Relaxed point defects in BeSiO3 (Ibam)

Each is one defect in a periodic cell, named by the atoms that it adds and removes. Nearby atoms may have rearranged, and its site needn't be the most stable one. Unless it was free, the lattice is the bulk crystal's, which may come from another functional.

One interstitial Cl atom (Be16ClO48Si16, charge -1), loosely relaxed in r2SCAN:
81
Lattice="-6.9398 5.2434 -4.3381 -6.9398 -5.2434 -4.3381 -4.6265 0 8.6761" pbc="T T T"
O -12.672 0.824 -7.315
Be -13.828 0.056 -6.433
Be -11.524 0.063 -6.402
O -10.321 0.873 -5.656
O -12.688 -0.418 -5.294
O -9.927 -2.147 -4.493
Si -8.377 -1.711 -4.37
Si -7.816 3.581 -4.403
O -7.608 -3.131 -4.292
Si -10.147 1.726 -4.294
Si -12.998 -1.606 -4.212
O -8.605 2.176 -4.185
O -5.846 0.383 -3.342
O -7.989 4.509 -3.064
O -8.217 -0.872 -2.999
O -15.073 0.827 -2.974
O -10.474 0.819 -2.994
O -12.802 -0.856 -2.795
Cl -5.812 2.717 -2.373
Be -6.989 -0.083 -2.271
Be -4.715 -0.093 -2.274
Be -16.246 -0.004 -2.153
Be -9.302 0.002 -2.168
Be -13.929 0.036 -2.073
Be -11.619 0.012 -2.11
O -5.855 -0.851 -1.354
O -8.104 0.811 -1.376
O -3.634 0.797 -1.367
O -8.111 -4.401 -1.325
O -15.102 -0.762 -1.26
O -10.442 -0.807 -1.319
O -12.733 0.871 -1.298
Si -7.845 -3.552 0.027
O -10.92 -3.127 0.002
O -13.236 -2.095 -0.002
O -8.6 -2.122 -0.015
O -3.982 -2.1 -0.022
Si -14.811 -1.687 0.041
Si -10.158 -1.701 -0.006
Si -5.541 -1.678 -0.004
Si -12.973 1.736 0.036
Si -8.337 1.711 -0.045
Si -3.786 1.695 -0.024
O -14.538 2.127 0.02
O -9.906 2.141 -0.033
O -12.226 3.168 -0.015
O -7.612 3.165 -0.007
Si -10.657 3.575 -0.037
O -6.296 -3.098 0.079
O -5.287 2.207 0.276
O -10.401 -0.836 1.322
O -5.756 -0.764 1.308
O -8.059 0.817 1.278
O -3.417 0.814 1.288
O -10.436 4.488 1.275
O -15.007 -0.788 1.382
O -12.684 0.853 1.354
Be -9.227 0.012 2.13
Be -6.917 0.027 2.144
Be -4.592 0.032 2.145
Be -2.261 0.013 2.112
Be -13.83 0.024 2.18
Be -11.507 0.025 2.174
O -10.336 0.825 2.902
O -10.483 -4.474 3.022
O -12.671 -0.802 3.011
O -8.061 -0.822 2.966
O -3.435 -0.818 2.951
O -5.768 0.823 3.002
O -10.995 3.054 3.79
O -9.906 -2.169 4.251
Si -8.365 -1.694 4.295
Si -10.194 1.683 4.313
Si -5.55 1.714 4.332
O -8.598 2.113 4.295
Si -10.679 -3.577 4.35
O -8.11 -0.85 5.646
O -5.852 0.851 5.666
Be -7.035 0.031 6.494
Be -4.703 -0.007 6.489
O -5.913 -0.755 7.329

One interstitial Cl atom (Be16ClO48Si16, charge +1), loosely relaxed in r2SCAN:
81
Lattice="-6.9398 5.2434 -4.3381 -6.9398 -5.2434 -4.3381 -4.6265 0 8.6761" pbc="T T T"
O -12.666 0.752 -7.296
Be -13.871 -0.008 -6.525
Be -11.453 0.008 -6.536
O -12.669 -0.924 -5.569
O -10.349 0.733 -5.647
Si -7.829 3.576 -4.478
Si -10.141 1.727 -4.384
O -8.584 2.152 -4.381
O -9.91 -2.127 -4.321
Si -8.353 -1.705 -4.317
O -7.596 -3.126 -4.15
Si -12.999 -1.693 -4.084
O -8.146 -0.711 -3.052
O -5.822 0.951 -3.134
O -7.982 4.39 -3.072
O -12.781 -0.587 -2.972
O -15.075 1.001 -2.976
O -10.45 0.963 -2.993
Be -7.047 0.007 -2.156
Be -4.62 0.028 -2.17
Be -16.223 0.123 -2.176
Be -9.314 0.098 -2.2
Cl -5.779 2.626 -2.18
Be -13.924 0.215 -2.122
Be -11.603 0.171 -2.131
O -10.463 -0.73 -1.381
O -5.83 -0.73 -1.403
O -8.062 -4.56 -1.291
O -15.055 -0.672 -1.338
O -8.138 0.877 -1.33
O -3.574 0.874 -1.287
O -12.744 0.975 -1.288
O -10.885 -3.151 -0.161
O -13.196 -2.103 -0.18
O -8.579 -2.106 -0.241
O -3.96 -2.095 -0.215
Si -7.834 -3.529 -0.058
O -6.269 -3.108 -0.116
Si -10.149 -1.715 -0.137
Si -5.518 -1.676 -0.1
Si -14.745 -1.648 -0.092
Si -12.972 1.742 0.113
Si -8.378 1.674 0.068
Si -3.725 1.692 0.117
O -12.234 3.177 0.138
Si -10.665 3.571 0.053
O -14.542 2.131 0.219
O -9.926 2.129 0.159
O -7.599 3.101 0.155
O -5.238 2.184 0.464
O -14.981 -0.856 1.309
O -10.378 -0.948 1.265
O -5.731 -0.852 1.269
O -8.065 0.697 1.314
O -10.413 4.581 1.291
O -3.378 0.724 1.355
O -12.659 0.756 1.357
Be -9.197 -0.19 2.096
Be -11.521 -0.145 2.108
Be -13.809 -0.073 2.175
Be -6.897 -0.097 2.151
Be -4.581 -0.084 2.165
Be -2.264 -0.115 2.167
O -10.341 0.615 2.947
O -10.449 -4.366 3.046
O -8.047 -0.975 2.954
O -12.67 -0.938 2.97
O -3.431 -0.944 2.974
O -5.768 0.688 3.023
O -10.943 3.086 3.849
Si -10.12 1.722 4.057
O -8.579 2.166 4.157
Si -5.514 1.697 4.261
Si -10.664 -3.545 4.416
O -9.913 -2.112 4.432
Si -8.348 -1.69 4.373
O -8.119 -0.66 5.607
O -5.811 0.969 5.678
Be -6.977 0.138 6.487
Be -4.66 0.11 6.487
O -5.861 -0.698 7.298

One interstitial Cl atom (Be16ClO48Si16, atomic moments summing to 0.9 μB), loosely relaxed in r2SCAN:
81
Lattice="-6.9398 5.2434 -4.3381 -6.9398 -5.2434 -4.3381 -4.6265 0 8.6761" pbc="T T T"
O -12.658 0.765 -7.282
Be -13.832 0.004 -6.432
Be -11.481 0.017 -6.429
O -10.315 0.792 -5.634
O -12.66 -0.633 -5.372
O -9.91 -2.182 -4.388
Si -7.802 3.532 -4.378
Si -8.356 -1.756 -4.325
Si -10.127 1.689 -4.302
O -7.593 -3.178 -4.221
O -8.573 2.116 -4.238
Si -12.976 -1.699 -4.129
O -5.822 0.573 -3.247
O -8.165 -0.855 -2.995
O -10.448 0.829 -2.972
O -7.958 4.397 -3.004
O -15.055 0.856 -2.94
O -12.781 -0.785 -2.828
Be -6.998 -0.079 -2.202
Be -4.652 -0.07 -2.197
Be -9.292 -0.009 -2.159
Be -16.214 0.006 -2.126
Be -11.597 0.035 -2.093
Be -13.908 0.066 -2.062
Cl -5.768 2.597 -2.143
O -8.079 -4.501 -1.28
O -15.063 -0.774 -1.257
O -10.434 -0.825 -1.322
O -5.824 -0.834 -1.347
O -8.105 0.797 -1.34
O -3.586 0.782 -1.289
O -12.721 0.883 -1.27
O -8.571 -2.153 -0.077
O -3.95 -2.132 -0.065
Si -7.822 -3.582 0.026
O -10.889 -3.195 -0.047
O -6.262 -3.149 0.015
O -13.207 -2.151 -0.026
Si -10.14 -1.764 -0.043
Si -14.769 -1.714 0.026
Si -5.512 -1.717 -0.017
Si -8.341 1.648 0.024
Si -10.648 3.522 0.047
Si -3.738 1.644 0.086
Si -12.966 1.698 0.093
O -14.535 2.086 0.126
O -9.903 2.083 0.073
O -12.22 3.131 0.098
O -7.588 3.087 0.099
O -5.235 2.149 0.45
O -10.388 -0.95 1.32
O -5.731 -0.852 1.327
O -8.048 0.707 1.306
O -10.407 4.463 1.339
O -15.001 -0.862 1.39
O -3.373 0.714 1.356
O -12.67 0.759 1.372
Be -11.511 -0.105 2.144
Be -9.2 -0.136 2.113
Be -13.814 -0.056 2.207
Be -6.895 -0.073 2.173
Be -4.571 -0.066 2.194
Be -2.247 -0.094 2.184
O -10.327 0.709 2.885
O -12.662 -0.898 3.019
O -8.051 -0.927 2.987
O -3.42 -0.914 3.011
O -5.762 0.714 3.047
O -10.438 -4.458 3.059
O -10.933 3.024 3.927
Si -10.132 1.631 4.18
Si -5.52 1.654 4.339
O -8.579 2.089 4.286
Si -10.658 -3.593 4.403
O -9.906 -2.162 4.372
Si -8.346 -1.73 4.36
O -8.09 -0.807 5.664
O -5.81 0.848 5.713
Be -6.983 0.027 6.539
Be -4.658 -0.001 6.529
O -5.856 -0.783 7.366
